Relaxed structures: Ia-3 Sc2O3(100) on P42/nmc ZrO2(001)

1 cell of Sc2O3(100) on 8 of ZrO2(001), with [010] along [110]; the film is strained by +3.4% and +3.4% in the plane and −3.0% along its normal. The learned potential PET-MAD placed the film on the substrate, for up to three pairs of terminations. DFT then relaxed up to 6 Å on each side of the interface, with the rest of the substrate held and the rest of the film rigid, and the same atoms of each slab alone.

The interface (208 O, 64 Sc and 56 Zr atoms), relaxed in r2SCAN+rVV10:
328
Lattice="7.1917 7.1917 0 -7.1917 7.1917 0 0 0 53.76" pbc="T T F"
O -1.817 3.604 7.333
O 1.779 3.603 7.333
O -5.413 7.199 7.333
O -1.817 7.199 7.333
O 1.779 7.199 7.333
O 5.375 7.199 7.333
O -1.817 10.795 7.333
O 1.779 10.795 7.333
Zr 1.781 1.804 8.281
Zr -1.815 5.4 8.281
Zr 1.781 5.4 8.281
Zr 5.377 5.4 8.281
Zr -1.815 8.995 8.281
Zr 1.781 8.995 8.281
Zr 5.377 8.995 8.281
Zr 1.781 12.591 8.281
O -0.016 1.808 9.218
O -3.612 5.404 9.218
O -0.016 5.404 9.218
O 3.58 5.404 9.218
O -3.612 9 9.218
O -0.016 9 9.218
O 3.58 9 9.218
O -0.016 12.596 9.218
O -1.815 3.605 9.95
O 1.781 3.605 9.95
O -5.41 7.201 9.95
O -1.815 7.201 9.95
O 1.781 7.201 9.95
O 5.377 7.201 9.95
O -1.815 10.796 9.95
O 1.781 10.796 9.95
Zr -0.019 3.597 10.921
Zr 3.577 3.597 10.921
Zr -3.615 7.193 10.921
Zr -0.019 7.193 10.921
Zr 3.577 7.193 10.921
Zr 7.173 7.193 10.921
Zr -0.019 10.789 10.921
Zr 3.577 10.789 10.921
O -0.007 1.799 11.926
O -3.602 5.395 11.926
O -0.007 5.395 11.926
O 3.589 5.395 11.926
O -3.602 8.991 11.926
O -0.007 8.991 11.926
O 3.589 8.991 11.926
O -0.007 12.587 11.926
O -1.8 3.596 12.53
O 1.796 3.596 12.53
O -5.395 7.192 12.53
O -1.8 7.192 12.53
O 1.796 7.192 12.53
O 5.392 7.192 12.53
O -1.8 10.788 12.53
O 1.796 10.788 12.53
Zr -1.798 1.798 13.54
Zr 1.798 1.798 13.54
Zr -5.394 5.394 13.54
Zr -1.798 5.394 13.54
Zr 1.798 5.394 13.54
Zr 5.394 5.394 13.54
Zr -1.798 8.99 13.54
Zr 1.798 8.99 13.54
O 0 1.798 14.581
O -3.596 5.394 14.581
O 0 5.394 14.581
O 3.596 5.394 14.581
O -3.596 8.99 14.581
O 0 8.99 14.581
O 3.596 8.99 14.581
O 0 12.585 14.581
O -1.798 3.596 15.099
O 1.798 3.596 15.099
O -5.394 7.192 15.099
O -1.798 7.192 15.099
O 1.798 7.192 15.099
O 5.394 7.192 15.099
O -1.798 10.787 15.099
O 1.798 10.787 15.099
Zr 0 0 16.141
Zr -3.596 3.596 16.141
Zr 0 3.596 16.141
Zr 3.596 3.596 16.141
Zr -3.596 7.192 16.141
Zr 0 7.192 16.141
Zr 3.596 7.192 16.141
Zr 0 10.787 16.141
O 0 1.798 17.182
O -3.596 5.394 17.182
O 0 5.394 17.182
O 3.596 5.394 17.182
O -3.596 8.99 17.182
O 0 8.99 17.182
O 3.596 8.99 17.182
O 0 12.585 17.182
O -1.798 3.596 17.7
O 1.798 3.596 17.7
O -5.394 7.192 17.7
O -1.798 7.192 17.7
O 1.798 7.192 17.7
O 5.394 7.192 17.7
O -1.798 10.787 17.7
O 1.798 10.787 17.7
Zr -1.798 1.798 18.741
Zr 1.798 1.798 18.741
Zr -5.394 5.394 18.741
Zr -1.798 5.394 18.741
Zr 1.798 5.394 18.741
Zr 5.394 5.394 18.741
Zr -1.798 8.99 18.741
Zr 1.798 8.99 18.741
O 0.006 1.8 19.777
O -3.601 5.41 19.758
O 0.002 5.404 19.752
O 3.598 5.426 19.773
O -3.601 8.978 19.774
O -0.004 8.999 19.751
O 3.602 8.981 19.757
O -0.005 12.594 19.776
O -1.797 3.602 20.248
O 1.793 10.79 20.245
O 1.81 3.606 20.33
O -1.822 10.799 20.332
O -5.402 7.177 20.405
O -1.795 7.186 20.369
O 1.791 7.216 20.378
O 5.406 7.217 20.394
Zr -0.021 3.588 21.31
Zr 3.599 7.231 21.347
Zr 0.017 10.795 21.302
Zr 3.592 10.785 21.281
Zr 3.589 3.598 21.373
Zr -7.19 7.191 21.449
Zr -3.583 7.154 21.355
Zr -0.001 7.194 21.416
O -3.545 5.367 22.323
O 0.053 5.357 22.321
O -0.133 9.032 22.313
O 3.483 9.011 22.318
O 0.041 1.824 22.399
O 3.55 5.46 22.372
O -3.615 8.933 22.371
O -0.086 12.558 22.395
O -1.824 3.558 22.788
O 1.771 10.815 22.786
O 1.863 3.578 22.991
O -1.935 10.815 22.997
O -1.744 7.156 23.114
O 1.646 7.232 23.131
O 5.44 7.23 23.137
O -5.502 7.155 23.159
Zr 1.801 5.393 23.91
Zr -1.851 8.996 23.907
Zr -1.938 5.248 23.968
Zr 5.33 5.4 23.967
Zr -5.378 8.991 23.97
Zr 1.899 9.131 23.976
Zr 1.719 12.428 24.045
Zr -1.758 1.952 24.053
O -3.684 5.708 24.833
O 3.642 8.652 24.825
O 0.087 5.166 24.909
O -0.145 9.226 24.909
O 3.556 5.083 25.026
O -3.608 9.314 25.027
O 0.109 1.971 25.075
O -0.156 12.414 25.068
O -2.03 3.64 25.346
O 1.981 10.741 25.345
Sc 0.215 10.536 26.545
Sc -0.27 3.875 26.554
Sc -3.623 3.628 26.788
Sc 3.57 3.613 26.831
O 1.519 3.341 27.348
O -1.571 11.076 27.35
O -3.516 5.524 27.63
O -0.106 5.545 27.641
O 0.054 8.876 27.645
O 3.461 8.915 27.626
O -1.763 3.494 27.982
O 1.704 10.942 27.977
O 3.413 5.199 28.099
O -3.466 9.224 28.104
Sc 1.498 5.22 28.823
Sc -1.803 5.458 28.773
Sc 1.751 8.976 28.771
Sc -1.55 9.211 28.825
Sc 1.899 1.981 28.901
Sc 5.24 5.254 28.898
Sc -4.994 5.46 28.956
Sc 4.936 8.972 28.953
O -0.142 1.868 29.67
O 1.834 7.079 29.712
O -1.886 7.352 29.714
O 0.087 12.564 29.671
O 5.108 7.107 29.991
O -5.164 7.323 29.995
O 2.069 3.534 30.122
O -2.123 10.898 30.122
O -3.46 5.077 30.195
O 3.406 9.354 30.195
O -0.129 5.199 30.287
O 0.076 9.233 30.288
Sc 7.164 7.216 30.757
Sc -0.027 7.217 30.881
Sc 0.216 3.372 31.22
Sc -3.325 6.968 31.206
Sc 3.271 7.464 31.205
Sc -0.27 11.061 31.221
Sc 3.569 3.62 31.599
Sc 3.569 10.812 31.654
O -1.589 3.745 32.212
O 3.688 5.657 32.213
O -3.742 8.774 32.213
O 1.536 10.687 32.211
O 0.076 1.512 32.348
O 1.458 7.311 32.35
O -0.13 12.921 32.349
O -1.512 7.121 32.35
O 1.713 3.752 32.74
O -3.757 5.476 32.74
O 3.704 8.957 32.739
O -1.767 10.681 32.739
Sc 1.771 1.823 33.603
Sc -1.574 2.073 33.603
Sc -1.823 5.42 33.603
Sc 5.367 5.42 33.602
Sc 2.022 5.668 33.603
Sc -2.075 8.767 33.602
Sc 1.774 9.014 33.603
Sc 1.521 12.361 33.603
O 0.108 5.361 34.466
O -5.362 7.084 34.467
O 5.311 7.349 34.466
O -0.161 9.071 34.464
O -2.137 3.716 34.856
O 3.672 5.107 34.857
O -3.725 9.326 34.856
O 2.083 10.716 34.856
O 0.094 2.062 34.992
O -2.06 7.093 34.994
O 2.007 7.341 34.993
O -0.149 12.369 34.993
Sc -0.026 7.217 35.64
Sc 7.166 7.216 35.64
Sc -0.284 3.88 35.989
Sc 3.828 6.958 35.989
Sc -3.88 7.476 35.989
Sc 0.231 10.552 35.989
Sc -3.622 3.622 36.339
Sc 3.57 3.622 36.339
O 1.536 3.495 36.984
O -3.503 5.658 36.986
O 3.449 8.774 36.986
O -1.589 10.937 36.986
O -0.13 5.729 37.122
O 5.68 7.121 37.124
O -5.734 7.311 37.123
O 0.076 8.704 37.122
O -1.767 3.489 37.513
O 3.434 5.476 37.513
O -3.488 8.957 37.513
O 1.713 10.944 37.514
Sc 1.774 1.822 38.377
Sc 1.521 5.169 38.376
Sc -1.825 5.42 38.376
Sc 5.369 5.42 38.376
Sc -5.17 5.669 38.376
Sc 5.117 8.767 38.376
Sc 1.771 9.015 38.377
Sc -1.574 9.265 38.377
O -0.161 1.88 39.238
O 1.83 7.084 39.241
O -1.881 7.349 39.24
O 0.108 12.552 39.24
O 2.083 3.525 39.63
O -3.519 5.108 39.63
O 3.467 9.326 39.629
O -2.137 10.908 39.629
O -0.149 5.178 39.766
O 5.132 7.093 39.768
O -5.185 7.341 39.767
O 0.094 9.254 39.766
Sc 7.164 7.218 40.349
Sc -0.027 7.216 40.389
Sc 0.266 3.374 40.76
Sc -3.392 6.973 40.76
Sc 3.339 7.46 40.76
Sc -0.32 11.059 40.76
Sc 3.568 3.621 41.077
Sc -3.622 3.622 41.203
O 3.656 5.616 41.685
O -3.713 8.816 41.689
O 0.15 1.515 41.788
O -0.206 12.917 41.788
O -1.549 7.124 41.878
O 1.492 7.311 41.878
O -1.563 3.733 41.965
O 1.509 10.701 41.966
O 1.705 3.781 42.257
O -3.717 5.429 42.314
O 3.664 9.006 42.315
O -1.762 10.652 42.257
Sc -1.379 1.868 43.035
Sc 1.321 12.565 43.035
Sc -1.747 5.543 43.052
Sc 2.114 5.586 43.131
Sc -2.171 8.848 43.131
Sc 1.692 8.89 43.051
Sc 1.721 1.92 43.243
Sc -1.778 12.51 43.246
O 0.159 5.629 43.828
O -5.345 7.138 43.76
O 5.288 7.293 43.756
O -0.215 8.803 43.83
O 0.036 1.963 44.405
O 3.658 5.261 44.391
O -3.715 9.172 44.389
O -0.093 12.467 44.406
O -2.087 6.821 44.712
O 2.036 7.612 44.709
Sc -0.028 7.216 44.906
Sc 3.998 7.009 45.275
Sc -4.057 7.427 45.278
Sc -0.028 0.028 45.403
O -5.524 7.208 46.432
O 5.464 7.229 46.427

The strained slab of Ia-3 Sc2O3(100) alone (96 O and 64 Sc atoms), relaxed in r2SCAN+rVV10:
160
Lattice="7.1917 7.1917 0 -7.1917 7.1917 0 0 0 34.56" pbc="T T F"
O -1.934 3.637 6.832
O 1.879 10.799 6.833
Sc -3.623 3.622 7.86
Sc -0.457 3.849 7.975
Sc 0.402 10.586 7.976
Sc 3.568 3.622 8.34
O 1.5 3.235 8.579
O -1.555 11.2 8.579
O -3.56 5.567 8.863
O -0.125 5.585 8.88
O 0.07 8.85 8.88
O 3.505 8.868 8.862
O 3.382 5.194 9.439
O -3.437 9.241 9.438
O -1.738 3.541 9.506
O 1.683 10.894 9.507
Sc -1.871 5.514 10.021
Sc 1.817 8.921 10.02
Sc 1.426 5.245 10.132
Sc -1.481 9.19 10.132
Sc 1.855 1.956 10.211
Sc 5.282 5.286 10.211
Sc -4.972 5.464 10.231
Sc 4.917 8.971 10.23
O -0.121 1.836 10.957
O 1.833 7.056 11.011
O -1.888 7.379 11.012
O 0.066 12.599 10.958
O 5.102 7.107 11.306
O -5.157 7.327 11.307
O 2.052 3.529 11.4
O -2.106 10.905 11.4
O -3.446 5.106 11.479
O 3.391 9.329 11.478
O -0.124 5.214 11.578
O 0.069 9.22 11.577
Sc 7.165 7.217 12.063
Sc -0.027 7.218 12.185
Sc 0.204 3.374 12.504
Sc -3.332 6.973 12.501
Sc 3.277 7.462 12.5
Sc -0.258 11.06 12.503
Sc -3.622 3.622 12.919
Sc 3.569 3.621 12.879
O -1.589 3.746 13.503
O 3.688 5.659 13.503
O -3.742 8.775 13.503
O 1.536 10.688 13.501
O 0.076 1.513 13.639
O -1.512 7.122 13.64
O 1.457 7.312 13.64
O -0.13 12.922 13.639
O 1.713 3.753 14.031
O -3.757 5.477 14.03
O 3.704 8.958 14.03
O -1.767 10.682 14.029
Sc 1.771 1.825 14.893
Sc -1.574 2.074 14.894
Sc -1.823 5.421 14.893
Sc 5.367 5.421 14.892
Sc 2.022 5.67 14.893
Sc -2.075 8.768 14.893
Sc 1.774 9.015 14.893
Sc 1.521 12.362 14.893
O 0.108 5.362 15.756
O -5.362 7.085 15.758
O 5.311 7.35 15.757
O -0.162 9.072 15.755
O -2.138 3.717 16.146
O 3.672 5.109 16.147
O -3.725 9.327 16.146
O 2.083 10.717 16.146
O 0.094 2.063 16.283
O -2.06 7.094 16.285
O 2.007 7.342 16.284
O -0.149 12.37 16.283
Sc -0.026 0.025 16.93
Sc -0.026 7.218 16.93
Sc -0.285 3.881 17.279
Sc 3.828 6.959 17.28
Sc -3.88 7.477 17.28
Sc 0.231 10.553 17.279
Sc -3.622 3.623 17.629
Sc 3.57 3.623 17.629
O 1.536 3.496 18.275
O -3.503 5.659 18.277
O 3.449 8.775 18.277
O -1.589 10.938 18.276
O -0.13 5.73 18.413
O 5.68 7.122 18.414
O -5.734 7.312 18.413
O 0.076 8.705 18.412
O -1.767 3.49 18.803
O 3.434 5.477 18.803
O -3.488 8.958 18.803
O 1.713 10.945 18.804
Sc 1.774 1.823 19.667
Sc 1.521 5.17 19.666
Sc -1.825 5.421 19.666
Sc 5.369 5.421 19.666
Sc -5.17 5.67 19.667
Sc 5.116 8.768 19.666
Sc 1.771 9.016 19.667
Sc -1.574 9.266 19.667
O -0.162 1.881 20.528
O 1.83 7.085 20.531
O -1.881 7.35 20.53
O 0.108 12.553 20.53
O 2.083 3.526 20.92
O -3.52 5.109 20.921
O 3.466 9.327 20.92
O -2.138 10.909 20.919
O -0.149 5.178 21.057
O 5.131 7.094 21.058
O -5.185 7.342 21.057
O 0.094 9.255 21.056
Sc -0.028 0.027 21.639
Sc -0.027 7.217 21.68
Sc 0.266 3.375 22.051
Sc -3.392 6.974 22.05
Sc 3.339 7.461 22.05
Sc -0.32 11.06 22.05
Sc 3.568 3.622 22.367
Sc -3.622 3.623 22.493
O 3.656 5.617 22.976
O -3.714 8.817 22.979
O 0.15 1.516 23.078
O -0.207 12.918 23.078
O -1.549 7.125 23.168
O 1.492 7.312 23.168
O -1.563 3.734 23.256
O 1.509 10.702 23.256
O 1.705 3.782 23.547
O -1.762 10.653 23.547
O -3.717 5.43 23.604
O 3.663 9.007 23.605
Sc -1.38 1.869 24.326
Sc -1.747 5.544 24.342
Sc 1.692 8.891 24.342
Sc 1.321 12.566 24.325
Sc 2.114 5.587 24.421
Sc -2.172 8.849 24.421
Sc 1.721 1.921 24.533
Sc -1.778 12.511 24.537
O 5.288 7.294 25.047
O 0.159 5.63 25.119
O -5.345 7.139 25.05
O -0.215 8.804 25.12
O 0.036 1.964 25.696
O 3.658 5.261 25.682
O -3.716 9.173 25.68
O -0.093 12.468 25.696
O -2.088 6.822 26.003
O 2.035 7.613 26
Sc -0.028 7.217 26.196
Sc 3.998 7.01 26.565
Sc -4.057 7.428 26.568
Sc -0.028 0.029 26.693
O -5.524 7.209 27.722
O 5.464 7.23 27.717

The interface (208 O, 64 Sc and 56 Zr atoms), relaxed in r2SCAN+rVV10:
328
Lattice="7.1917 7.1917 0 -7.1917 7.1917 0 0 0 53.76" pbc="T T F"
O -1.817 3.604 7.373
O 1.779 3.603 7.373
O -5.413 7.199 7.373
O -1.817 7.199 7.373
O 1.779 7.199 7.373
O 5.375 7.199 7.373
O -1.817 10.795 7.373
O 1.779 10.795 7.373
Zr 1.781 1.804 8.321
Zr -1.815 5.4 8.321
Zr 1.781 5.4 8.321
Zr 5.377 5.4 8.321
Zr -1.815 8.995 8.321
Zr 1.781 8.995 8.321
Zr 5.377 8.995 8.321
Zr 1.781 12.591 8.321
O -0.016 1.808 9.258
O -3.612 5.404 9.258
O -0.016 5.404 9.258
O 3.58 5.404 9.258
O -3.612 9 9.258
O -0.016 9 9.258
O 3.58 9 9.258
O -0.016 12.596 9.258
O -1.815 3.605 9.99
O 1.781 3.605 9.99
O -5.41 7.201 9.99
O -1.815 7.201 9.99
O 1.781 7.201 9.99
O 5.377 7.201 9.99
O -1.815 10.796 9.99
O 1.781 10.796 9.99
Zr -0.019 3.597 10.96
Zr 3.577 3.597 10.96
Zr -3.615 7.193 10.96
Zr -0.019 7.193 10.96
Zr 3.577 7.193 10.96
Zr 7.173 7.193 10.96
Zr -0.019 10.789 10.96
Zr 3.577 10.789 10.96
O -0.007 1.799 11.966
O -3.602 5.395 11.966
O -0.007 5.395 11.966
O 3.589 5.395 11.966
O -3.602 8.991 11.966
O -0.007 8.991 11.966
O 3.589 8.991 11.966
O -0.007 12.587 11.966
O -1.8 3.596 12.57
O 1.796 3.596 12.57
O -5.395 7.192 12.57
O -1.8 7.192 12.57
O 1.796 7.192 12.57
O 5.392 7.192 12.57
O -1.8 10.788 12.57
O 1.796 10.788 12.57
Zr -1.798 1.798 13.58
Zr 1.798 1.798 13.58
Zr -5.394 5.394 13.58
Zr -1.798 5.394 13.58
Zr 1.798 5.394 13.58
Zr 5.394 5.394 13.58
Zr -1.798 8.99 13.58
Zr 1.798 8.99 13.58
O 0 1.798 14.621
O -3.596 5.394 14.621
O 0 5.394 14.621
O 3.596 5.394 14.621
O -3.596 8.99 14.621
O 0 8.99 14.621
O 3.596 8.99 14.621
O 0 12.585 14.621
O -1.798 3.596 15.139
O 1.798 3.596 15.139
O -5.394 7.192 15.139
O -1.798 7.192 15.139
O 1.798 7.192 15.139
O 5.394 7.192 15.139
O -1.798 10.787 15.139
O 1.798 10.787 15.139
Zr 0 0 16.18
Zr -3.596 3.596 16.18
Zr 0 3.596 16.18
Zr 3.596 3.596 16.18
Zr -3.596 7.192 16.18
Zr 0 7.192 16.18
Zr 3.596 7.192 16.18
Zr 0 10.787 16.18
O 0 1.798 17.221
O -3.596 5.394 17.221
O 0 5.394 17.221
O 3.596 5.394 17.221
O -3.596 8.99 17.221
O 0 8.99 17.221
O 3.596 8.99 17.221
O 0 12.585 17.221
O -1.798 3.596 17.74
O 1.798 3.596 17.74
O -5.394 7.192 17.74
O -1.798 7.192 17.74
O 1.798 7.192 17.74
O 5.394 7.192 17.74
O -1.798 10.787 17.74
O 1.798 10.787 17.74
Zr -1.798 1.798 18.781
Zr 1.798 1.798 18.781
Zr -5.394 5.394 18.781
Zr -1.798 5.394 18.781
Zr 1.798 5.394 18.781
Zr 5.394 5.394 18.781
Zr -1.798 8.99 18.781
Zr 1.798 8.99 18.781
O -0.007 1.757 19.785
O -3.589 5.377 19.801
O -0.003 5.421 19.817
O 3.601 5.351 19.799
O -3.594 9.021 19.796
O 0.007 8.951 19.797
O 3.59 8.989 19.829
O 0.004 12.617 19.789
O -1.788 3.586 20.349
O 1.78 3.598 20.279
O -5.359 7.201 20.357
O -1.819 7.18 20.382
O -1.765 10.781 20.371
O 1.785 10.787 20.373
O 1.822 7.15 20.488
O 5.376 7.209 20.475
Zr 3.58 3.62 21.304
Zr 0.047 0.071 21.362
Zr 0.017 3.604 21.363
Zr -0.044 7.104 21.391
Zr -3.598 7.172 21.44
Zr -0.004 10.781 21.424
Zr 3.595 10.774 21.356
Zr 3.603 7.23 21.53
O 0.186 1.839 22.33
O -0.025 12.663 22.342
O -3.663 5.342 22.377
O 0.01 5.348 22.432
O 3.717 5.38 22.412
O 0.044 8.899 22.37
O -3.475 9.023 22.354
O 3.585 9.05 22.477
O 1.904 3.627 22.804
O -1.765 3.582 22.979
O -5.329 7.233 23.018
O 1.66 10.78 23.047
O -1.773 7.074 23.076
O -1.599 10.777 23.092
O 1.966 7.127 23.294
O 5.34 7.336 23.333
Zr 1.785 1.926 23.947
Zr -5.35 5.43 23.904
Zr -1.786 8.915 23.92
Zr 1.599 8.97 24.027
Zr -1.561 12.631 24.006
Zr -1.601 5.25 24.138
Zr 2.087 5.202 24.072
Zr 5.15 9.21 24.234
O -0.039 1.88 24.894
O -3.495 8.55 24.928
O 0.173 12.651 24.948
O 3.914 5.105 25.035
O 0.194 5.365 25.044
O -0.109 8.866 25.009
O -3.682 5.595 25.09
O 3.268 9.375 25.124
O 1.981 3.459 25.337
O -1.828 3.738 25.642
Sc 0.156 3.45 26.342
Sc -3.535 7.251 26.66
Sc 3.318 10.958 26.743
Sc 3.345 3.995 26.9
O 1.463 10.857 27.367
O -4.159 8.897 27.549
O 3.395 5.906 27.575
O -1.852 7.399 27.589
O -0.321 2.174 27.727
O -0.307 13.347 27.722
O 1.547 4.003 27.94
O -3.824 5.575 27.868
O -2.212 10.905 27.983
O 3.634 9.564 28.09
Sc 5.254 5.692 28.652
Sc 1.195 12.635 28.659
Sc -2.292 9.105 28.82
Sc 1.69 9.49 28.829
Sc 1.49 2.055 28.883
Sc 1.968 5.775 28.943
Sc -1.794 2.183 29.037
Sc -2.061 5.875 29.025
O -0.103 5.661 29.656
O -5.531 7.301 29.692
O -0.325 9.338 29.669
O 5.096 7.541 29.762
O -2.267 4.031 30.044
O 1.848 7.613 30
O -3.963 9.572 30.11
O 1.905 10.973 30.103
O 3.462 5.326 30.166
O -0.331 12.57 30.223
O -2.228 7.404 30.284
O -0.112 2.234 30.37
Sc -0.138 7.523 30.827
Sc 6.997 7.366 30.88
Sc -0.461 4.127 31.23
Sc 3.66 7.176 31.217
Sc -4.104 7.739 31.22
Sc 0.044 10.811 31.198
Sc 3.401 3.848 31.586
Sc -3.807 3.882 31.563
O 1.364 3.732 32.204
O -3.676 5.895 32.206
O 3.277 9.012 32.206
O -1.762 11.174 32.205
O -0.302 5.967 32.342
O 5.507 7.358 32.343
O -5.907 7.549 32.343
O -0.097 8.941 32.341
O -1.939 3.726 32.732
O 3.262 5.714 32.733
O -3.66 9.194 32.732
O 1.54 11.181 32.733
Sc 1.601 2.06 33.596
Sc 1.348 5.407 33.596
Sc -1.998 5.657 33.595
Sc 5.196 5.658 33.596
Sc -5.342 5.906 33.596
Sc 4.944 9.005 33.596
Sc 1.599 9.253 33.596
Sc -1.746 9.502 33.596
O -0.334 2.117 34.457
O 1.657 7.321 34.46
O -2.054 7.586 34.459
O -0.065 12.79 34.459
O 1.91 3.762 34.849
O -3.692 5.345 34.85
O 3.294 9.564 34.849
O -2.31 11.146 34.849
O -0.321 5.415 34.986
O 4.959 7.331 34.987
O -5.357 7.578 34.986
O -0.079 9.491 34.986
Sc -0.198 0.263 35.633
Sc -0.199 7.454 35.633
Sc 0.059 3.598 35.982
Sc -3.536 7.196 35.982
Sc 3.139 7.714 35.983
Sc -0.457 11.309 35.982
Sc -3.794 3.86 36.331
Sc 3.397 3.859 36.332
O -1.762 3.982 36.979
O 3.516 5.895 36.979
O -3.915 9.012 36.979
O 1.364 10.924 36.977
O -0.097 1.75 37.115
O -1.684 7.358 37.117
O 1.285 7.549 37.116
O -0.302 13.158 37.115
O 1.54 3.99 37.507
O -3.93 5.714 37.506
O 3.531 9.194 37.506
O -1.939 10.918 37.505
Sc 1.599 2.061 38.37
Sc -1.746 2.31 38.37
Sc -1.996 5.658 38.369
Sc 5.194 5.657 38.368
Sc 1.849 5.906 38.369
Sc -2.248 9.005 38.369
Sc 1.601 9.252 38.37
Sc 1.348 12.598 38.369
O -0.065 5.598 39.233
O -5.535 7.321 39.234
O 5.138 7.586 39.233
O -0.334 9.309 39.231
O -2.31 3.954 39.622
O 3.499 5.345 39.623
O -3.898 9.564 39.622
O 1.91 10.954 39.623
O -0.079 2.3 39.759
O -2.233 7.331 39.761
O 1.834 7.578 39.76
O -0.321 12.607 39.759
Sc -0.202 0.235 40.408
Sc -0.204 7.465 40.384
Sc -0.499 4.111 40.748
Sc 3.665 7.188 40.74
Sc -4.04 7.663 40.736
Sc 0.064 10.797 40.757
Sc 3.408 3.81 41.117
Sc -3.788 3.953 41.083
O 3.314 9.068 41.643
O -3.645 5.92 41.74
O -1.784 11.149 41.747
O -0.317 5.955 41.796
O -5.903 7.524 41.843
O 1.366 3.686 41.921
O 5.464 7.281 41.946
O -0.062 8.962 41.861
O -1.919 3.732 42.233
O 3.265 5.635 42.303
O -3.655 9.135 42.271
O 1.55 11.221 42.256
Sc 1.559 1.851 43.049
Sc 1.196 5.477 42.963
Sc 4.918 9.119 43.037
Sc 1.701 9.328 43.035
Sc 5.103 5.559 43.133
Sc -1.743 9.337 43.116
Sc -5.107 5.863 43.316
Sc -2.003 5.639 43.379
O 1.66 7.33 43.74
O -0.39 1.884 43.824
O -1.727 7.588 44.012
O 0.03 12.738 44.191
O -3.645 5.224 44.313
O 3.369 9.324 44.323
O -0.135 5.425 44.44
O -2.157 11.004 44.411
O -5.479 7.652 44.512
O 0.168 9.535 44.528
O 4.947 6.923 44.815
Sc -0.204 0.287 44.864
Sc 0.07 7.332 45.062
Sc 3.036 7.636 45.23
Sc -0.478 11.156 45.228
O 1.515 7.523 46.395

The strained slab of Ia-3 Sc2O3(100) alone (96 O and 64 Sc atoms), relaxed in r2SCAN+rVV10:
160
Lattice="7.1917 7.1917 0 -7.1917 7.1917 0 0 0 34.56" pbc="T T F"
O 1.694 3.776 6.864
Sc 0.167 3.643 8.019
Sc -3.505 7.327 8.036
Sc 3.136 3.962 8.199
Sc -3.775 3.812 8.391
O -1.733 4.356 8.472
O -4.154 8.946 8.734
O 3.34 5.88 8.82
O 1.504 10.841 8.755
O -1.83 7.479 8.854
O -0.329 13.257 8.948
O -0.151 1.964 8.951
O -4.001 5.749 9.085
O -2.266 10.899 9.255
O 3.6 9.417 9.445
O 1.549 3.965 9.512
Sc 5.216 5.66 9.882
Sc 1.14 12.63 9.955
Sc -1.91 5.731 10.138
Sc -2.244 9.147 10.141
Sc 1.512 1.976 10.225
Sc -1.705 2.187 10.223
Sc 1.655 9.443 10.206
Sc 2.013 5.811 10.296
O -0.059 5.653 10.96
O -5.528 7.269 11.008
O 5.133 7.565 11.026
O -0.327 9.346 10.987
O -2.266 4.018 11.326
O 1.845 7.608 11.345
O -3.917 9.529 11.401
O 1.92 10.959 11.421
O 3.527 5.337 11.465
O -2.203 7.333 11.521
O -0.342 12.565 11.516
O -0.101 2.235 11.623
Sc -0.195 7.485 12.142
Sc 6.994 7.35 12.176
Sc -0.453 4.112 12.522
Sc 3.706 7.188 12.509
Sc -4.048 7.691 12.503
Sc 0.058 10.818 12.521
Sc 3.417 3.833 12.879
Sc -3.78 3.87 12.855
O 1.376 3.717 13.502
O -3.663 5.879 13.504
O 3.289 8.996 13.504
O -1.749 11.158 13.503
O -0.29 5.951 13.64
O 5.52 7.343 13.641
O -5.894 7.533 13.641
O -0.084 8.926 13.639
O -1.927 3.711 14.03
O 3.275 5.698 14.031
O -3.648 9.179 14.03
O 1.553 11.166 14.031
Sc 1.614 2.044 14.894
Sc 1.361 5.391 14.894
Sc -1.985 5.642 14.893
Sc 5.209 5.642 14.894
Sc -5.33 5.89 14.894
Sc 4.957 8.989 14.893
Sc 1.611 9.237 14.894
Sc -1.734 9.486 14.895
O -0.321 2.101 15.755
O 1.67 7.305 15.758
O -2.041 7.571 15.757
O -0.052 12.774 15.757
O 1.923 3.747 16.147
O -3.679 5.329 16.148
O 3.307 9.548 16.147
O -2.297 11.13 16.147
O -0.309 5.399 16.284
O 4.972 7.315 16.285
O -5.345 7.562 16.284
O -0.066 9.476 16.284
Sc -0.186 0.247 16.931
Sc -0.186 7.438 16.931
Sc 0.071 3.582 17.28
Sc -3.523 7.18 17.28
Sc 3.152 7.698 17.28
Sc -0.444 11.294 17.28
Sc -3.781 3.844 17.63
Sc 3.409 3.843 17.63
O -1.749 3.967 18.277
O 3.529 5.879 18.277
O -3.902 8.996 18.277
O 1.376 10.908 18.275
O -0.084 1.734 18.413
O -1.671 7.343 18.415
O 1.298 7.533 18.414
O -0.29 13.143 18.413
O 1.553 3.974 18.805
O -3.917 5.698 18.804
O 3.544 9.179 18.804
O -1.927 10.902 18.804
Sc 1.611 2.045 19.668
Sc -1.734 2.295 19.668
Sc -1.983 5.642 19.667
Sc 5.207 5.641 19.667
Sc 1.862 5.89 19.667
Sc -2.235 8.989 19.667
Sc 1.614 9.236 19.668
Sc 1.361 12.583 19.667
O -0.052 5.582 20.531
O -5.522 7.305 20.532
O 5.151 7.571 20.531
O -0.321 9.293 20.529
O -2.297 3.938 20.92
O 3.512 5.329 20.922
O -3.885 9.548 20.92
O 1.923 10.938 20.921
O -0.066 2.284 21.057
O -2.22 7.315 21.059
O 1.847 7.562 21.058
O -0.309 12.591 21.057
Sc -0.189 0.219 21.706
Sc -0.191 7.45 21.682
Sc -0.486 4.095 22.046
Sc 3.677 7.173 22.038
Sc -4.027 7.647 22.034
Sc 0.076 10.782 22.055
Sc 3.42 3.794 22.415
Sc -3.775 3.938 22.381
O 3.327 9.052 22.941
O -3.632 5.904 23.038
O -1.771 11.133 23.045
O -0.304 5.939 23.094
O -5.89 7.508 23.14
O 1.379 3.671 23.219
O 5.477 7.265 23.244
O -0.05 8.947 23.16
O -1.906 3.716 23.531
O 3.278 5.619 23.602
O -3.642 9.119 23.569
O 1.562 11.205 23.554
Sc 1.572 1.835 24.347
Sc 1.209 5.461 24.261
Sc 4.931 9.104 24.335
Sc 1.713 9.312 24.333
Sc 5.115 5.543 24.431
Sc -1.73 9.321 24.414
Sc -5.094 5.848 24.614
Sc -1.99 5.623 24.677
O 1.673 7.314 25.038
O -0.377 1.868 25.122
O -1.715 7.572 25.31
O 0.043 12.723 25.489
O -3.632 5.208 25.611
O 3.381 9.308 25.621
O -0.122 5.41 25.738
O -2.145 10.988 25.709
O -5.466 7.636 25.81
O 0.181 9.519 25.826
O 4.96 6.908 26.113
Sc -0.191 0.272 26.162
Sc 0.083 7.316 26.36
Sc 3.048 7.62 26.527
Sc -0.465 11.14 26.526
O 1.528 7.507 27.693
